Relaxed structures from a DFT study of interstitial O in amorphous In-Ga-Zn oxide (In:Ga:Zn = 2:1:1)

They can include metastable forms and reference structures, such as a clean host or a free molecule. Learned potentials proposed many of the starting structures, and made any amorphous part.

A periodic cell (Ga18In36O100Zn18), relaxed in r2SCAN:
172
Lattice="13.0742 0 0 0 13.0742 0 0 0 13.0742" pbc="T T T"
Zn 1.62 5.099 0.015
O 1.012 3.164 0.056
In 3.436 9.337 0.129
O 8.482 6.053 0.202
In 6.284 1.817 0.479
O 9.235 9.829 0.526
O 2.996 0.462 0.577
O 11.108 1.763 0.609
Zn 7.702 4.353 0.584
O 0.214 6.468 0.695
O 5.799 7.481 0.729
O 8.28 2.437 0.756
Zn 2.775 2.5 0.791
O 2.948 7.467 0.905
Ga 10.613 8.728 0.858
O 12.86 12.296 0.858
Zn 1.694 12.175 1.034
O 2.926 4.524 1.326
In 4.443 5.98 1.287
O 10.061 12.376 1.325
In 12.604 3.018 1.524
O 6.775 11.072 1.545
O 12.089 9.634 1.643
O 6.121 4.551 1.71
O 11.256 4.572 1.846
Ga 11.854 6.277 1.876
O 4.08 10.278 1.873
Zn 8.559 6.884 1.954
Zn 1.434 7.429 2.024
In 5.882 9.164 2.042
Zn 8.623 11.167 1.979
In 9.58 1.232 2.118
O 10.459 7.437 2.183
O 5.565 1.268 2.287
In 11.699 11.689 2.477
In 3.74 0.31 2.722
O 2.519 2.035 2.76
O 7.623 8.355 2.778
O 13.018 1.36 2.88
O 2.23 11.944 2.896
O 1.572 8.948 3.175
O 11.814 0.649 3.321
O 0.69 3.954 3.282
O 8.403 5.429 3.333
O 8.231 0.178 3.407
In 2.855 4.048 3.361
Zn 10.031 4.367 3.368
O 12.95 6.795 3.375
Ga 3.218 9.743 3.436
Ga 6.27 4.801 3.521
O 4.317 5.511 3.511
O 9.837 2.523 3.703
O 4.635 8.53 3.728
O 9.413 10.608 3.713
In 12.661 8.96 3.829
In 6.604 1.296 4.129
O 12.836 11.116 4.106
Ga 8.212 9.29 4.205
Ga 1.168 2.006 4.333
Ga 13.01 5.17 4.47
O 4.716 0.275 4.623
O 6.416 3.319 4.634
Ga 1.553 11.807 4.689
O 11.228 4.986 4.829
O 6.415 6.103 4.886
Ga 8.229 6.268 5.001
O 3.195 10.765 5.01
In 11.017 1.582 5.141
In 4.522 7.022 5.149
O 6.931 10.38 5.117
O 1.809 0.487 5.213
O 2.696 2.979 5.187
In 8.627 12.012 5.195
O 8.811 7.959 5.316
Zn 5.508 11.827 5.472
O 12.857 2.505 5.564
O 11.615 9.21 5.635
O 10.545 12.7 5.662
O 1.177 5.392 5.777
Zn 3.582 1.277 5.93
O 7.075 0.177 5.954
O 2.734 7.963 5.96
In 11.87 11.228 6.221
O 8.44 5.067 6.376
O 0.838 11.275 6.433
Zn 2.804 4.415 6.461
In 6.315 4.091 6.637
O 4.436 5.403 6.618
In 10.441 4.534 6.679
O 10.139 2.428 6.82
Zn 1.418 7.008 6.789
In 3.527 9.677 6.791
In 10.052 8.6 6.93
O 8.914 10.538 6.928
O 5.247 8.249 7.04
O 4.969 2.372 7.063
In 6.856 9.665 7.267
O 5.187 11.124 7.262
O 10.476 6.54 7.444
Zn 6.484 1.076 7.56
In 0.194 2.839 7.596
O 3.234 0.336 7.864
In 1.397 12.406 8.04
O 7.595 2.687 8.095
O 2.131 3.564 8.113
O 11.877 4.295 8.153
O 8.283 8.15 8.153
O 0.081 0.943 8.268
Ga 9.265 1.872 8.326
Zn 8.489 6.18 8.26
O 6.653 5.344 8.358
In 5.03 6.594 8.38
O 0.547 6.707 8.395
O 11.323 11.772 8.42
O 11.481 8.723 8.546
O 2.864 10.635 8.484
Zn 9.385 11.557 8.513
Ga 11.828 6.904 8.634
Ga 4.319 12.041 8.733
O 8.574 0.196 8.793
In 3.779 2.245 8.85
O 5.599 0.335 9.181
O 3.211 6.207 9.264
O 6.665 9.915 9.42
In 1.419 5.129 9.463
In 11.811 0.35 9.747
O 10.548 2.213 9.675
O 9.084 5.011 9.734
Ga 8.238 8.998 9.846
O 0.542 11.563 9.754
O 5.083 3.512 9.906
In 7.261 3.864 9.87
In 11.912 10.213 9.901
Ga 11.396 4.026 10.008
O 9.574 10.263 10.069
O 0.174 3.622 10.184
O 11.67 6.116 10.315
O 5.379 7.334 10.434
In 7.226 0.204 10.48
O 2.727 1.784 10.611
Zn 5.249 9.348 10.595
In 2.06 10.409 10.568
O 3.766 11.806 10.552
Ga 3.442 6.872 10.981
O 7.735 2.12 11.11
O 8.312 7.646 11.05
O 3.271 8.738 11.113
O 0.276 9.114 11.124
Zn 0.975 2.288 11.325
O 1.6 6.102 11.388
O 12.84 0.831 11.461
In 9.779 6.108 11.531
O 10.195 0.198 11.594
Ga 4.886 4.032 11.636
In 3.798 0.446 11.743
O 10.626 4.09 11.741
In 12.909 7.208 11.746
O 7.66 11.635 11.654
O 6.681 4.653 11.842
O 11.645 11.126 11.839
In 9.689 2.248 11.956
In 6.693 6.816 12.057
In 9.6 11.186 12.059
O 4.113 5.593 12.178
O 5.79 0.111 12.398
O 5.316 9.984 12.415
O 11.007 7.628 12.498
O 4.535 2.606 12.733
Ga 11.747 0.137 12.767
O 1.878 10.685 12.783
Zn 13.02 10.325 12.938
Ga 6.308 11.423 12.893

A periodic cell (Ga18In36O100Zn18), relaxed in HSE06:
172
Lattice="13.0742 0 0 0 13.0742 0 0 0 13.0742" pbc="T T T"
Zn 1.61 5.1 0.009
O 1.001 3.164 0.075
In 3.444 9.338 0.116
O 8.482 6.039 0.199
In 6.255 1.781 0.521
O 9.275 9.845 0.485
O 3.007 0.468 0.577
O 11.099 1.765 0.617
Zn 7.674 4.349 0.586
O 8.243 2.413 0.749
O 0.218 6.493 0.687
O 5.796 7.474 0.712
Zn 2.776 2.51 0.798
Ga 10.635 8.732 0.832
O 12.875 12.313 0.82
O 2.966 7.48 0.899
Zn 1.72 12.165 1.018
O 2.911 4.552 1.34
In 4.438 5.98 1.277
O 10.072 12.378 1.391
In 12.592 3.014 1.536
O 6.793 11.036 1.519
O 12.097 9.648 1.627
O 6.113 4.577 1.733
O 11.283 4.585 1.844
Ga 11.862 6.291 1.864
O 4.079 10.235 1.876
Zn 8.571 6.877 1.963
Zn 1.438 7.447 2.001
In 5.878 9.145 2.037
Zn 8.651 11.107 1.961
In 9.555 1.225 2.118
O 10.467 7.449 2.152
O 5.549 1.25 2.321
In 11.754 11.719 2.449
In 3.714 0.331 2.759
O 2.537 2.062 2.759
O 7.62 8.363 2.774
O 13.019 1.384 2.897
O 2.238 11.948 2.886
O 1.571 8.93 3.189
O 0.687 3.956 3.297
O 8.435 5.433 3.345
O 8.221 0.238 3.45
O 11.887 0.635 3.352
In 2.835 4.064 3.364
Zn 10.06 4.375 3.373
O 12.93 6.808 3.373
Ga 3.222 9.713 3.444
Ga 6.223 4.8 3.541
O 4.303 5.506 3.524
O 9.929 2.517 3.656
O 4.643 8.516 3.739
O 9.346 10.604 3.739
In 12.658 8.964 3.813
O 12.842 11.102 4.084
In 6.58 1.3 4.158
Ga 8.169 9.278 4.23
Ga 1.171 2.018 4.337
Ga 13.012 5.19 4.464
O 4.713 0.27 4.643
O 6.409 3.323 4.655
Ga 1.556 11.805 4.68
O 11.246 4.972 4.851
O 6.415 6.11 4.874
Ga 8.227 6.255 5.002
O 3.163 10.738 5.011
In 11.024 1.577 5.138
O 1.836 0.488 5.168
O 2.692 2.987 5.183
In 4.528 7.022 5.161
O 6.904 10.356 5.157
In 8.62 12.018 5.189
O 8.8 7.948 5.321
Zn 5.525 11.833 5.501
O 12.864 2.471 5.586
O 11.61 9.222 5.618
O 1.199 5.417 5.747
O 10.538 12.7 5.653
Zn 3.574 1.282 5.94
O 7.069 0.165 5.966
O 2.763 7.964 5.993
In 11.859 11.232 6.189
O 8.443 5.073 6.389
O 0.805 11.332 6.422
Zn 2.802 4.416 6.461
O 4.44 5.405 6.617
In 6.302 4.082 6.653
In 10.443 4.533 6.685
O 10.121 2.432 6.798
Zn 1.413 7.016 6.778
In 3.546 9.68 6.796
In 10.054 8.594 6.916
O 8.915 10.531 6.922
O 4.958 2.376 7.087
O 5.254 8.245 7.066
In 6.857 9.657 7.281
O 5.178 11.116 7.28
O 10.491 6.539 7.438
Zn 6.481 1.079 7.575
In 0.2 2.829 7.596
O 3.221 0.343 7.883
In 1.394 12.397 8.049
O 7.594 2.692 8.095
O 2.12 3.571 8.117
O 8.298 8.146 8.148
O 11.873 4.262 8.155
Zn 8.475 6.174 8.25
O 0.116 0.952 8.298
Ga 9.263 1.877 8.317
O 6.629 5.333 8.355
In 5.02 6.588 8.382
O 0.536 6.696 8.382
O 11.329 11.794 8.43
O 11.478 8.731 8.536
O 2.859 10.634 8.472
Zn 9.391 11.559 8.498
Ga 11.823 6.915 8.637
Ga 4.307 12.048 8.737
O 8.579 0.203 8.792
In 3.765 2.253 8.864
O 5.608 0.315 9.189
O 3.212 6.198 9.27
O 6.676 9.886 9.419
In 1.414 5.142 9.457
In 11.809 0.365 9.73
O 10.558 2.201 9.655
O 9.042 5.034 9.749
O 0.557 11.534 9.743
Ga 8.252 8.983 9.838
O 5.088 3.486 9.925
In 7.252 3.867 9.869
In 11.921 10.22 9.88
Ga 11.417 4.012 10.011
O 9.572 10.26 10.056
O 0.189 3.644 10.2
O 11.662 6.116 10.308
O 5.376 7.31 10.445
In 7.234 0.222 10.473
O 3.735 11.822 10.544
O 2.751 1.797 10.638
Zn 5.261 9.317 10.596
In 2.067 10.395 10.558
Ga 3.44 6.861 10.984
O 7.766 2.127 11.072
O 8.312 7.65 11.061
O 3.268 8.727 11.106
O 0.264 9.11 11.116
Zn 0.979 2.291 11.33
O 12.821 0.846 11.438
O 1.587 6.108 11.378
In 9.772 6.1 11.526
O 10.184 0.209 11.627
Ga 4.888 4.023 11.646
O 10.608 4.077 11.716
In 12.904 7.209 11.732
O 7.667 11.669 11.651
In 3.797 0.434 11.751
O 6.67 4.658 11.843
O 11.639 11.136 11.803
In 9.68 2.247 11.957
In 9.603 11.191 12.016
In 6.705 6.808 12.057
O 4.084 5.57 12.176
O 5.785 0.111 12.406
O 5.301 10.003 12.396
O 11.011 7.609 12.488
Ga 11.747 0.163 12.755
O 4.552 2.617 12.766
O 1.886 10.672 12.77
Zn 13.02 10.343 12.899
Ga 6.316 11.419 12.882

A periodic cell (Ga18In36O100Zn18, charge -1, net moment 1 μB), relaxed in r2SCAN:
172
Lattice="13.0742 0 0 0 13.0742 0 0 0 13.0742" pbc="T T T"
Zn 12.979 10.383 0.037
Zn 1.498 5.007 0.064
O 0.953 3.077 0.156
O 8.413 6.134 0.18
In 3.434 9.332 0.163
In 6.371 1.603 0.482
O 9.297 9.896 0.539
O 3.036 0.441 0.589
Zn 7.605 4.429 0.567
O 11.055 1.729 0.65
O 8.246 2.63 0.716
O 0.143 6.406 0.681
O 5.708 7.52 0.682
O 7.934 13.058 0.692
Zn 2.802 2.466 0.795
Ga 10.629 8.716 0.834
O 2.893 7.45 0.884
Zn 1.758 12.139 1.043
O 12.918 12.348 0.973
O 2.891 4.487 1.33
In 4.381 5.98 1.28
O 12.247 9.332 1.53
O 6.811 10.964 1.563
In 12.553 2.871 1.679
O 6.076 4.689 1.736
O 10.326 12.406 1.689
O 11.243 4.51 1.859
Ga 11.801 6.226 1.888
O 4.058 10.247 1.928
In 9.326 1.184 1.982
Zn 8.516 6.874 1.973
Zn 1.347 7.414 1.969
Zn 8.716 11.246 1.958
O 10.402 7.399 2.136
In 5.859 9.128 2.055
O 5.507 1.339 2.329
In 3.74 0.306 2.774
O 2.451 1.98 2.774
O 7.525 8.259 2.878
O 2.229 11.973 2.927
In 11.988 12.44 2.871
O 1.574 8.88 3.164
O 12.655 1.357 3.279
O 0.658 3.878 3.312
Zn 9.958 4.293 3.311
O 8.376 5.394 3.344
O 8.121 0.177 3.444
In 2.815 4.002 3.363
O 12.893 6.724 3.367
Ga 6.195 4.813 3.546
O 4.252 5.491 3.549
Ga 3.197 9.669 3.476
O 9.875 2.416 3.557
In 12.621 9.006 3.654
O 9.255 10.563 3.722
O 4.641 8.506 3.792
O 12.932 11.117 4.079
In 6.544 1.298 4.18
Ga 8.136 9.252 4.266
Ga 1.146 1.958 4.359
Ga 12.964 5.127 4.461
O 4.736 0.208 4.694
O 6.392 3.325 4.65
Ga 1.564 11.771 4.749
O 11.196 4.779 4.831
O 6.378 6.08 4.941
In 11.167 1.763 5.014
Ga 8.202 6.233 5
O 3.115 10.696 5.038
O 10.851 12.763 5.022
In 8.782 12.092 5.115
O 1.82 0.455 5.25
O 2.727 2.937 5.188
In 4.45 6.972 5.186
O 8.837 7.904 5.303
O 6.995 10.297 5.39
O 11.731 9.108 5.519
Zn 5.634 11.837 5.599
O 12.959 2.553 5.698
O 1.16 5.363 5.739
O 2.655 7.93 5.936
O 7.156 0.137 5.997
Zn 3.567 1.238 5.975
In 11.773 11.17 6.152
O 8.42 5.047 6.388
Zn 2.748 4.372 6.461
O 0.73 11.294 6.479
In 6.289 4.085 6.654
In 10.396 4.489 6.712
O 4.392 5.348 6.66
Zn 1.318 6.984 6.741
O 9.623 10.747 6.68
O 10.14 2.336 6.766
In 10.147 8.584 6.821
In 3.395 9.634 6.821
O 4.979 2.336 7.089
O 5.086 8.153 7.102
In 6.649 9.51 7.333
O 5.085 11.066 7.294
O 10.455 6.535 7.45
Zn 6.503 1.059 7.587
In 0.191 2.849 7.72
O 3.182 0.327 7.899
O 7.617 2.682 8.086
O 8.319 8.282 8.056
In 1.325 12.388 8.086
O 2.138 3.582 8.165
O 11.808 4.267 8.187
Zn 8.482 6.232 8.244
Ga 9.276 1.829 8.31
O 0.141 0.982 8.425
O 6.66 5.365 8.363
In 4.955 6.497 8.445
O 0.503 6.648 8.367
O 11.502 8.748 8.502
O 2.765 10.605 8.499
Zn 9.458 11.572 8.454
O 11.365 11.882 8.502
Ga 11.803 6.925 8.655
Ga 4.253 12.023 8.745
O 8.543 0.154 8.753
In 3.761 2.235 8.878
O 5.572 0.293 9.163
O 3.146 6.208 9.333
O 6.611 9.856 9.412
In 1.377 5.128 9.514
O 10.515 2.186 9.692
O 9.083 5.027 9.702
In 11.825 0.37 9.842
Ga 8.238 9.036 9.814
O 0.532 11.593 9.847
O 5.082 3.509 9.907
In 7.276 3.848 9.865
In 11.923 10.232 9.91
Ga 11.341 4.03 10.029
O 9.599 10.273 10.001
O 0.131 3.596 10.205
O 11.658 6.111 10.318
O 5.333 7.332 10.447
In 7.196 0.146 10.472
O 3.699 11.777 10.543
In 2.013 10.364 10.603
O 2.707 1.819 10.665
Zn 5.219 9.346 10.659
O 8.274 7.638 10.958
O 0.264 9.066 11.025
O 7.728 2.071 11.077
Ga 3.397 6.846 11.057
O 3.247 8.714 11.164
Zn 0.929 2.272 11.394
O 1.56 6.06 11.449
In 9.739 6.12 11.52
O 7.598 11.447 11.483
O 12.783 0.829 11.579
O 10.13 0.174 11.7
In 3.768 0.418 11.733
Ga 4.913 3.979 11.668
O 10.563 4.098 11.743
O 6.686 4.678 11.798
In 12.878 7.22 11.771
O 11.635 11.12 11.915
In 9.649 2.251 12
In 6.658 6.838 12.038
In 9.559 11.18 12.002
O 4.119 5.546 12.191
O 5.743 0.032 12.266
O 10.942 7.654 12.425
O 5.289 10.034 12.447
O 4.618 2.558 12.777
O 1.84 10.647 12.812
Ga 11.697 0.074 12.878
Ga 6.398 11.431 12.909

A periodic cell (Ga18In36O100Zn18, charge -1, net moment 1 μB), relaxed in HSE06:
172
Lattice="13.0742 0 0 0 13.0742 0 0 0 13.0742" pbc="T T T"
Zn 1.499 5.014 0.058
Zn 12.952 10.438 0.059
O 0.956 3.084 0.172
O 8.418 6.125 0.174
In 3.432 9.352 0.153
In 6.326 1.615 0.512
O 9.352 9.905 0.504
O 3.031 0.442 0.58
Zn 7.589 4.433 0.576
O 7.878 0.019 0.742
O 11.047 1.776 0.677
O 8.218 2.62 0.708
O 0.15 6.43 0.663
O 5.728 7.51 0.679
Zn 2.809 2.478 0.802
Ga 10.653 8.698 0.796
O 2.92 7.472 0.878
Zn 1.753 12.144 1.032
O 12.892 12.353 0.967
In 4.383 5.987 1.27
O 2.878 4.525 1.353
O 12.258 9.315 1.518
O 6.841 10.928 1.542
In 12.564 2.888 1.696
O 10.312 12.449 1.719
O 6.072 4.71 1.76
O 11.276 4.524 1.874
Ga 11.815 6.239 1.872
Zn 1.353 7.437 1.932
O 4.056 10.211 1.932
Zn 8.763 11.168 1.948
In 9.313 1.21 2.007
Zn 8.519 6.874 1.98
In 5.864 9.121 2.047
O 10.409 7.398 2.098
O 5.488 1.324 2.353
In 3.717 0.323 2.802
O 2.463 2.004 2.768
O 7.533 8.279 2.881
O 2.23 11.984 2.912
In 11.981 12.476 2.875
O 1.572 8.866 3.169
O 12.671 1.367 3.274
O 0.658 3.874 3.332
Zn 9.992 4.312 3.33
In 2.8 4.017 3.369
O 8.408 5.405 3.356
O 12.882 6.729 3.361
O 8.116 0.241 3.476
Ga 3.202 9.637 3.48
O 9.921 2.431 3.555
Ga 6.153 4.814 3.568
O 4.241 5.485 3.569
In 12.627 9.006 3.633
O 4.65 8.496 3.804
O 9.228 10.575 3.754
O 12.921 11.123 4.046
In 6.521 1.304 4.201
Ga 8.121 9.252 4.29
Ga 1.15 1.965 4.362
Ga 12.968 5.146 4.454
O 4.74 0.2 4.707
O 6.379 3.328 4.67
Ga 1.557 11.773 4.727
O 11.221 4.768 4.865
O 6.379 6.088 4.934
In 11.168 1.776 5.031
Ga 8.2 6.23 5.002
O 3.076 10.672 5.029
O 10.851 12.783 5.009
In 8.788 12.121 5.103
O 1.847 0.453 5.206
O 2.728 2.938 5.181
In 4.453 6.972 5.195
O 8.839 7.901 5.306
O 6.99 10.273 5.428
O 11.723 9.107 5.483
Zn 5.66 11.836 5.622
O 12.966 2.509 5.72
O 1.187 5.375 5.704
O 7.159 0.128 6.006
Zn 3.566 1.236 5.982
O 2.675 7.931 5.956
In 11.761 11.16 6.087
O 8.422 5.056 6.398
Zn 2.749 4.362 6.463
O 0.686 11.355 6.456
In 6.276 4.078 6.668
In 10.395 4.491 6.728
O 4.393 5.35 6.659
Zn 1.317 6.981 6.722
O 9.663 10.766 6.665
O 10.133 2.343 6.775
In 10.152 8.581 6.809
In 3.4 9.637 6.814
O 4.975 2.338 7.112
O 5.08 8.146 7.124
O 5.07 11.053 7.3
O 10.463 6.53 7.447
In 6.632 9.494 7.351
Zn 6.515 1.063 7.604
In 0.192 2.832 7.727
O 3.169 0.328 7.908
O 8.315 8.279 8.045
O 7.626 2.687 8.096
In 1.316 12.38 8.086
O 2.13 3.577 8.168
O 11.802 4.228 8.198
Zn 8.464 6.226 8.232
Ga 9.283 1.83 8.329
O 0.491 6.614 8.34
O 6.631 5.35 8.357
In 4.946 6.492 8.448
Zn 9.472 11.582 8.449
O 0.173 0.988 8.465
O 11.497 8.743 8.477
O 2.745 10.605 8.474
O 11.366 11.899 8.559
Ga 11.803 6.925 8.652
Ga 4.237 12.022 8.739
O 8.538 0.16 8.758
In 3.754 2.23 8.891
O 5.572 0.272 9.163
O 3.151 6.197 9.341
O 6.612 9.839 9.418
In 1.378 5.135 9.507
O 10.534 2.161 9.704
O 9.032 5.055 9.718
Ga 8.238 9.018 9.802
O 0.549 11.587 9.842
In 11.857 0.362 9.866
O 5.082 3.483 9.927
In 7.264 3.852 9.867
In 11.943 10.22 9.877
Ga 11.377 4.008 10.044
O 9.579 10.264 9.977
O 0.157 3.605 10.222
O 11.657 6.098 10.306
In 7.185 0.161 10.472
O 5.335 7.315 10.456
O 3.681 11.76 10.528
In 2.005 10.336 10.584
O 2.733 1.801 10.684
Zn 5.222 9.329 10.668
O 0.299 9 10.888
O 7.753 2.074 11.045
O 8.274 7.649 10.974
Ga 3.397 6.843 11.061
O 3.253 8.71 11.166
Zn 0.947 2.267 11.405
O 1.556 6.059 11.436
In 9.734 6.112 11.507
O 7.622 11.503 11.51
O 12.778 0.838 11.602
In 3.756 0.371 11.735
Ga 4.909 3.983 11.674
O 10.545 4.088 11.72
In 12.883 7.221 11.739
O 10.136 0.172 11.777
O 6.673 4.682 11.799
O 11.637 11.04 11.854
In 9.634 2.252 12.002
In 6.671 6.833 12.038
In 9.585 11.165 11.954
O 4.097 5.537 12.194
O 5.733 0.044 12.276
O 10.957 7.628 12.399
O 5.276 10.057 12.44
O 4.619 2.593 12.814
O 1.818 10.633 12.8
Ga 11.68 0.151 12.922
Ga 6.404 11.433 12.912

A periodic cell (Ga18In36O100Zn18, charge -2), relaxed in r2SCAN:
172
Lattice="13.0742 0 0 0 13.0742 0 0 0 13.0742" pbc="T T T"
Zn 12.987 10.339 0.029
Zn 1.499 5.004 0.08
O 0.958 3.074 0.162
O 8.384 6.174 0.189
In 3.446 9.275 0.154
O 8.219 0.127 0.326
In 6.527 1.512 0.422
O 9.276 9.889 0.524
O 3.045 0.447 0.595
O 11.124 1.629 0.6
Zn 7.575 4.462 0.572
O 0.141 6.394 0.699
O 5.646 7.557 0.651
Zn 2.826 2.461 0.799
O 8.289 2.73 0.772
Ga 10.613 8.728 0.836
O 2.852 7.415 0.892
O 12.989 12.366 0.971
Zn 1.815 12.096 1.058
O 2.906 4.459 1.329
In 4.365 5.982 1.274
O 12.239 9.324 1.547
O 6.812 10.938 1.525
In 12.536 2.843 1.668
O 6.065 4.756 1.75
O 10.326 12.285 1.74
O 11.243 4.502 1.835
In 9.314 1.061 1.914
Ga 11.784 6.226 1.892
O 4.043 10.219 1.91
Zn 8.519 6.873 1.994
Zn 1.319 7.419 1.997
Zn 8.694 11.161 2.016
In 5.859 9.132 2.065
O 10.394 7.409 2.154
O 5.593 1.279 2.273
In 3.794 0.307 2.743
O 2.493 1.975 2.787
In 12.022 12.428 2.835
O 7.502 8.233 2.91
O 2.285 11.963 2.946
O 1.563 8.878 3.196
O 12.688 1.341 3.269
O 0.66 3.877 3.301
Zn 9.928 4.234 3.257
O 8.129 0.129 3.448
O 9.933 2.351 3.441
In 2.812 4 3.367
O 8.383 5.381 3.352
O 12.873 6.722 3.381
Ga 3.189 9.684 3.474
Ga 6.175 4.817 3.557
O 4.231 5.498 3.567
In 12.605 9.03 3.679
O 4.627 8.509 3.798
O 9.245 10.512 3.78
O 12.955 11.133 4.085
In 6.572 1.284 4.158
Ga 8.099 9.225 4.309
Ga 1.157 1.947 4.356
Ga 12.948 5.11 4.453
O 6.385 3.315 4.642
O 4.75 0.219 4.684
O 11.175 4.743 4.794
Ga 1.581 11.776 4.762
O 6.376 6.076 4.95
In 11.163 1.758 4.973
Ga 8.204 6.221 5.004
O 3.127 10.69 5.054
In 8.796 12.085 5.128
O 10.857 12.76 5.055
O 2.715 2.947 5.197
In 4.448 6.979 5.197
O 1.833 0.458 5.26
O 8.816 7.891 5.349
O 6.953 10.273 5.408
O 11.731 9.143 5.558
Zn 5.63 11.843 5.613
O 12.95 2.548 5.677
O 1.113 5.358 5.766
O 7.156 0.137 6
Zn 3.574 1.241 5.971
O 2.653 7.919 5.968
In 11.778 11.206 6.218
O 8.421 5.045 6.395
Zn 2.729 4.386 6.464
O 0.753 11.294 6.49
O 10.096 2.361 6.689
In 6.301 4.074 6.659
In 10.403 4.51 6.694
O 4.389 5.336 6.659
Zn 1.292 6.988 6.75
O 9.589 10.758 6.711
In 3.4 9.633 6.838
In 10.137 8.618 6.853
O 4.972 2.328 7.088
O 5.088 8.147 7.119
O 5.083 11.075 7.313
O 10.456 6.558 7.445
In 6.654 9.507 7.36
Zn 6.498 1.039 7.601
In 0.178 2.852 7.697
O 3.174 0.33 7.918
O 7.591 2.7 8.062
O 8.339 8.327 8.111
In 1.324 12.372 8.119
Ga 9.252 1.847 8.243
O 2.119 3.587 8.163
O 11.825 4.302 8.159
Zn 8.48 6.278 8.259
O 0.148 0.982 8.395
O 6.67 5.384 8.358
In 4.941 6.474 8.447
O 0.491 6.696 8.398
O 2.78 10.588 8.529
Zn 9.459 11.598 8.486
O 11.373 11.904 8.456
O 11.473 8.768 8.565
O 8.519 0.182 8.731
Ga 11.783 6.946 8.675
Ga 4.246 12.032 8.768
In 3.763 2.255 8.874
O 5.577 0.29 9.185
O 3.126 6.174 9.325
O 6.595 9.854 9.426
In 1.331 5.128 9.508
O 10.515 2.241 9.565
O 9.095 5.04 9.686
In 11.781 0.444 9.794
O 0.499 11.521 9.833
O 5.099 3.532 9.893
In 7.289 3.858 9.863
Ga 8.261 9.126 9.886
Ga 11.283 4.026 10.002
In 11.841 10.27 9.992
O 9.615 10.366 10.07
O 0.088 3.598 10.199
O 11.638 6.107 10.329
O 5.303 7.306 10.448
In 7.209 0.129 10.498
Zn 5.184 9.31 10.622
In 1.996 10.366 10.635
O 3.629 11.837 10.551
O 2.757 1.909 10.691
O 8.269 7.652 10.947
Ga 3.377 6.808 11.049
O 7.707 2.082 11.073
O 3.202 8.68 11.147
O 0.18 9.115 11.172
Zn 0.954 2.318 11.381
O 1.535 6.05 11.448
O 7.593 11.367 11.432
O 10.293 0.262 11.47
O 12.959 0.766 11.466
In 9.718 6.106 11.533
In 3.794 0.468 11.744
Ga 4.93 3.954 11.671
O 10.506 4.056 11.726
O 6.686 4.71 11.787
In 12.857 7.205 11.793
In 6.655 6.87 12.036
O 11.599 11.202 12.023
In 9.596 2.199 12.087
O 4.087 5.506 12.19
In 9.501 11.464 12.221
O 5.744 13.042 12.259
O 5.253 10.013 12.393
O 10.928 7.601 12.472
Ga 11.873 0.06 12.755
O 4.706 2.518 12.778
O 1.862 10.615 12.833
Ga 6.397 11.368 12.868
